Relaxed structures: I-42d ZnGeAs2(100) on Fd-3m Ge(100)

1 cell of ZnGeAs2(100) on 4 of Ge(100), with [010] along [001]; the film is strained by +1.3% and +0.1% in the plane and −0.7% along its normal. The learned potential PET-MAD placed the film on the substrate, for up to three pairs of terminations. DFT then relaxed up to 6 Å on each side of the interface, with the rest of the substrate held and the rest of the film rigid, and the same atoms of each slab alone.

The interface (32 As, 80 Ge, 8 H and 16 Zn atoms), relaxed in r2SCAN+rVV10:
136
Lattice="4.0008 4.0008 0 -8.0016 8.0016 0 0 0 60.48" pbc="T T F"
H -1.188 2.007 7.501
H 1.194 2.016 7.496
H -5.189 6.008 7.501
H -2.807 6.016 7.496
H -1.188 6.008 7.501
H 1.194 6.016 7.496
H -5.189 10.009 7.501
H -2.807 10.017 7.496
Ge 0.005 2.009 8.44
Ge -3.996 6.01 8.44
Ge 0.005 6.01 8.44
Ge -3.996 10.011 8.44
Ge 0.003 0.008 9.818
Ge -3.997 4.009 9.818
Ge 0.003 4.009 9.818
Ge -3.997 8.01 9.818
Ge -1.997 4.005 11.227
Ge 2.004 4.005 11.227
Ge -5.998 8.006 11.227
Ge -1.997 8.006 11.227
Ge -2 2.005 12.648
Ge 2.001 2.005 12.648
Ge -6 6.005 12.648
Ge -2 6.005 12.648
Ge 0 2 14.064
Ge -4.001 6.001 14.064
Ge 0 6.001 14.064
Ge -4.001 10.002 14.064
Ge 0 0 15.479
Ge -4.001 4.001 15.479
Ge 0 4.001 15.479
Ge -4.001 8.002 15.479
Ge -2 4.001 16.893
Ge 2 4.001 16.893
Ge -6.001 8.002 16.893
Ge -2 8.002 16.893
Ge -2 2 18.308
Ge 2 2 18.308
Ge -6.001 6.001 18.308
Ge -2 6.001 18.308
Ge 0 2 19.722
Ge -4.001 6.001 19.722
Ge 0 6.001 19.722
Ge -4.001 10.002 19.722
Ge 0 0 21.137
Ge -4.001 4.001 21.137
Ge 0 4.001 21.137
Ge -4.001 8.002 21.137
Ge -2 4.001 22.551
Ge 2 4.001 22.551
Ge -6.001 8.002 22.551
Ge -2 8.002 22.551
Ge -2 2 23.966
Ge 2 2 23.966
Ge -6.001 6.001 23.966
Ge -2 6.001 23.966
Ge -0.015 2.013 25.389
Ge -3.99 5.989 25.38
Ge -0.006 5.991 25.383
Ge -3.993 10.019 25.369
Ge -3.947 3.986 26.796
Ge -0.043 4.006 26.826
Ge 3.935 4.005 26.791
Ge -3.952 8.011 26.758
Ge -5.994 8.108 28.078
Ge -1.937 7.928 28.193
Ge -2.01 3.888 28.32
Ge 1.929 4.041 28.267
Ge -6.013 6.073 29.37
Ge 1.755 1.987 29.633
Ge -1.781 5.95 29.666
Ge 2.01 5.914 29.895
As -4.032 10.414 30.729
As -3.994 6.258 30.827
Zn 0.091 0.976 31.452
Zn -0.064 5.724 31.546
Ge -4.016 4.197 32.168
Ge -3.965 8.474 32.162
As 1.993 4.786 33.013
As -1.874 4.746 33.258
As -6.144 8.681 33.259
As -1.999 8.643 33.558
Ge -1.875 2.708 34.595
Ge 1.986 2.771 34.569
Zn -1.966 6.596 34.825
Zn -6.085 6.743 34.751
As 0.052 2.68 36.057
As -4.025 6.679 36.09
As 0.119 6.687 36.068
As -4.082 10.694 36.087
Zn 0.004 0.679 37.474
Ge -3.995 4.684 37.48
Zn 0.006 4.685 37.478
Ge -3.998 8.681 37.481
As -1.993 4.675 38.882
As 2.006 4.682 38.882
As -6.001 8.689 38.882
As -1.996 8.684 38.881
Ge -1.998 2.68 40.289
Ge 2.006 2.684 40.288
Zn -5.995 6.685 40.286
Zn -1.997 6.681 40.283
As 0.005 2.683 41.689
As -3.996 6.683 41.69
As 0 6.688 41.69
As -3.994 10.676 41.69
Zn 0.004 0.679 43.091
Ge -3.995 4.684 43.096
Zn 0.006 4.685 43.094
Ge -3.998 8.681 43.097
As -1.993 4.675 44.499
As 2.006 4.682 44.498
As -6.001 8.689 44.499
As -1.996 8.684 44.498
Ge -1.998 2.68 45.906
Ge 2.006 2.684 45.905
Zn -5.995 6.685 45.903
Zn -1.997 6.681 45.899
As 0.005 2.683 47.306
As -3.996 6.683 47.307
As 0 6.688 47.307
As -3.994 10.676 47.307
Zn 0.094 0.697 48.626
Ge -4.052 4.704 48.732
Zn -0.071 4.694 48.728
Ge -4.022 8.627 48.767
As 2.086 4.765 49.871
As -2.099 4.613 50.152
As -6.025 8.823 50.175
As -2.031 8.689 50.26
Zn -3.06 10.833 51.162
Ge 2.407 2.936 51.423
Zn -1.342 6.532 51.355
Ge -1.775 2.575 51.5
As 0.347 3.333 52.888
As 0.336 5.852 52.994

The strained slab of I-42d ZnGeAs2(100) alone (32 As, 16 Ge and 16 Zn atoms), relaxed in r2SCAN+rVV10:
64
Lattice="4.0008 4.0008 0 -8.0016 8.0016 0 0 0 35.84" pbc="T T F"
As -3.156 10.333 6.632
As -4.641 6.341 6.751
Ge -3.882 8.457 8.135
Ge -4.224 4.271 8.202
Zn -7.843 8.012 8.249
Zn -0.131 5.732 8.443
As 2.016 4.719 9.317
As -2.114 4.718 9.439
As -5.922 8.767 9.464
As -2.061 8.561 9.751
Ge -1.889 2.707 10.812
Ge 1.98 2.746 10.852
Zn -6.028 6.725 10.868
Zn -2.001 6.56 11.049
As 0.025 2.684 12.288
As -4.043 6.66 12.322
As 0.102 6.659 12.283
As -4.024 10.704 12.285
Zn -0.003 0.67 13.697
Ge -4.003 4.674 13.702
Zn -0.001 4.675 13.7
Ge -4.006 8.671 13.703
As -2.001 4.665 15.104
As 1.998 4.673 15.104
As -6.008 8.679 15.104
As -2.003 8.675 15.103
Ge -2.005 2.67 16.512
Ge 1.999 2.674 16.511
Zn -6.003 6.675 16.509
Zn -2.004 6.671 16.505
As -0.003 2.673 17.912
As -4.003 6.673 17.913
As -0.007 6.678 17.913
As -4.001 10.667 17.913
Zn -0.003 0.67 19.313
Ge -4.003 4.674 19.319
Zn -0.001 4.675 19.317
Ge -4.006 8.671 19.32
As -2.001 4.665 20.721
As 1.998 4.673 20.721
As -6.008 8.679 20.721
As -2.003 8.675 20.72
Ge -2.005 2.67 22.128
Ge 1.999 2.674 22.127
Zn -6.003 6.675 22.125
Zn -2.004 6.671 22.122
As -0.003 2.673 23.528
As -4.003 6.673 23.529
As -0.007 6.678 23.529
As -4.001 10.667 23.529
Zn 0.087 0.687 24.849
Ge -4.059 4.694 24.954
Zn -0.078 4.684 24.95
Ge -4.029 8.618 24.99
As 2.078 4.755 26.094
As -2.106 4.603 26.375
As -6.032 8.813 26.398
As -2.039 8.679 26.482
Zn -3.067 10.824 27.384
Ge 2.399 2.926 27.646
Zn -1.35 6.522 27.577
Ge -1.782 2.566 27.723
As 0.339 3.323 29.11
As 0.328 5.842 29.216

The interface (32 As, 80 Ge, 8 H and 16 Zn atoms), relaxed in r2SCAN+rVV10:
136
Lattice="4.0008 4.0008 0 -8.0016 8.0016 0 0 0 60.48" pbc="T T F"
H -1.188 2.007 7.305
H 1.194 2.016 7.3
H -5.189 6.008 7.305
H -2.807 6.016 7.3
H -1.188 6.008 7.305
H 1.194 6.016 7.3
H -5.189 10.009 7.305
H -2.807 10.017 7.3
Ge 0.005 2.009 8.245
Ge -3.996 6.01 8.245
Ge 0.005 6.01 8.245
Ge -3.996 10.011 8.245
Ge 0.003 0.008 9.622
Ge -3.997 4.009 9.622
Ge 0.003 4.009 9.622
Ge -3.997 8.01 9.622
Ge -1.997 4.005 11.031
Ge 2.004 4.005 11.031
Ge -5.998 8.006 11.031
Ge -1.997 8.006 11.031
Ge -2 2.005 12.452
Ge 2.001 2.005 12.452
Ge -6 6.005 12.452
Ge -2 6.005 12.452
Ge 0 2 13.869
Ge -4.001 6.001 13.869
Ge 0 6.001 13.869
Ge -4.001 10.002 13.869
Ge 0 0 15.283
Ge -4.001 4.001 15.283
Ge 0 4.001 15.283
Ge -4.001 8.002 15.283
Ge -2 4.001 16.698
Ge 2 4.001 16.698
Ge -6.001 8.002 16.698
Ge -2 8.002 16.698
Ge -2 2 18.112
Ge 2 2 18.112
Ge -6.001 6.001 18.112
Ge -2 6.001 18.112
Ge 0 2 19.527
Ge -4.001 6.001 19.527
Ge 0 6.001 19.527
Ge -4.001 10.002 19.527
Ge 0 0 20.941
Ge -4.001 4.001 20.941
Ge 0 4.001 20.941
Ge -4.001 8.002 20.941
Ge -2 4.001 22.356
Ge 2 4.001 22.356
Ge -6.001 8.002 22.356
Ge -2 8.002 22.356
Ge -2 2 23.77
Ge 2 2 23.77
Ge -6.001 6.001 23.77
Ge -2 6.001 23.77
Ge -0.004 1.986 25.124
Ge -4.011 6.015 25.144
Ge 0.011 6.04 25.227
Ge -3.994 9.955 25.239
Ge -0.027 3.948 26.538
Ge 0.037 0.038 26.564
Ge -4.042 4.107 26.634
Ge -3.993 7.897 26.68
Ge 1.998 3.96 27.904
Ge -1.967 4.186 28.01
Ge -6.046 7.935 28.105
Ge -1.997 8.002 28.197
Ge 1.657 6.042 29.148
Ge -5.423 10.023 29.324
Ge -0.938 6.058 29.428
Ge -2.932 9.993 29.405
Ge -3.996 5.684 30.064
Zn -0.566 2.08 30.828
As 1.657 2.031 31.61
As -5.903 5.989 31.581
As -2.106 5.957 31.622
As 1.291 6.014 32.014
Zn -6.048 7.97 32.962
Zn -2.009 8.014 32.985
Ge -1.962 4.018 33.165
Ge 1.899 3.964 33.154
As -4.044 7.997 34.412
As -4.025 11.943 34.434
As -4.042 4.063 34.462
As -0.033 3.934 34.628
Zn -0.08 1.886 35.908
Ge -4.079 6.028 35.878
Zn -0.065 6.045 35.875
Ge -4.063 9.968 35.866
As 1.926 2.003 37.284
As -2.068 5.991 37.284
As 1.931 5.998 37.283
As -2.07 10 37.282
Ge -2.072 3.995 38.691
Ge 1.932 3.999 38.69
Zn -6.07 8.001 38.688
Zn -2.071 7.996 38.684
As -0.07 3.999 40.091
As 3.933 3.99 40.092
As -4.07 7.998 40.092
As -0.074 8.004 40.092
Zn -0.071 1.995 41.493
Ge -4.07 6 41.498
Zn -0.068 6 41.496
Ge -4.073 9.996 41.499
As 1.926 2.003 42.9
As -2.068 5.991 42.9
As 1.931 5.998 42.9
As -2.07 10 42.899
Ge -2.072 3.995 44.308
Ge 1.932 3.999 44.307
Zn -6.07 8.001 44.305
Zn -2.071 7.996 44.301
As -0.07 3.999 45.708
As 3.933 3.99 45.709
As -4.07 7.998 45.709
As -0.074 8.004 45.709
Zn -0.071 1.995 47.11
Ge -4.07 6 47.115
Zn -0.068 6 47.113
Ge -4.073 9.996 47.116
As 1.891 1.98 48.449
As 1.942 5.974 48.508
As -2.034 10.007 48.524
As -2.076 6.016 48.559
Ge 1.877 3.939 49.888
Zn -5.999 8.042 49.919
Ge -2.117 3.965 49.964
Zn -1.874 8.04 50.002
As -4.049 8.839 51.25
As -4.082 11.378 51.217
As -0.075 3.689 51.381
As -3.962 4.307 51.532
Zn -0.053 6.009 51.676
Ge -4.737 10.05 53.181

The strained slab of I-42d ZnGeAs2(100) alone (32 As, 16 Ge and 16 Zn atoms), relaxed in r2SCAN+rVV10:
64
Lattice="4.0008 4.0008 0 -8.0016 8.0016 0 0 0 38.4" pbc="T T F"
Ge -4.021 5.083 7.589
Zn -0.088 2.009 8.962
As -5.786 10.113 9.101
As 1.589 5.976 9.288
As -5.197 6.013 9.437
As -2.698 5.969 9.491
Ge 1.863 3.934 10.694
Zn -6.032 8.224 10.665
Ge -2.163 3.908 10.805
Zn -2.018 8.072 10.797
As 3.928 3.971 12.072
As -4.076 8.056 12.145
As -0.113 3.957 12.153
As -0.093 7.918 12.265
Zn -0.083 1.942 13.53
Zn -0.086 5.896 13.605
Ge -4.083 6.006 13.552
Ge -4.078 10.031 13.564
As 1.915 1.996 14.965
As -2.079 5.984 14.965
As 1.92 5.991 14.965
As -2.081 9.993 14.964
Ge -2.083 3.989 16.373
Ge 1.92 3.993 16.372
Zn -6.081 7.994 16.37
Zn -2.082 7.99 16.366
As -0.081 3.992 17.773
As 3.922 3.984 17.774
As -4.081 7.992 17.774
As -0.086 7.997 17.774
Zn -0.082 1.989 19.175
Ge -4.081 5.993 19.18
Zn -0.08 5.994 19.178
Ge -4.084 9.99 19.181
As 1.915 1.996 20.582
As -2.079 5.984 20.582
As 1.92 5.991 20.582
As -2.081 9.993 20.581
Ge -2.083 3.989 21.99
Ge 1.92 3.993 21.989
Zn -6.081 7.994 21.987
Zn -2.082 7.99 21.983
As -0.081 3.992 23.39
As 3.922 3.984 23.391
As -4.081 7.992 23.391
As -0.086 7.997 23.391
Zn -0.082 1.989 24.791
Ge -4.081 5.993 24.797
Zn -0.08 5.994 24.795
Ge -4.084 9.99 24.798
As 1.88 1.973 26.13
As -2.088 6.01 26.241
As 1.931 5.967 26.19
As -2.046 10.001 26.206
Ge 1.866 3.932 27.57
Ge -2.128 3.958 27.646
Zn -6.01 8.035 27.601
Zn -1.885 8.033 27.684
As -4.061 8.833 28.932
As -4.093 11.372 28.899
As -0.086 3.682 29.063
As -3.973 4.301 29.214
Zn -0.065 6.002 29.358
Ge -4.748 10.044 30.863
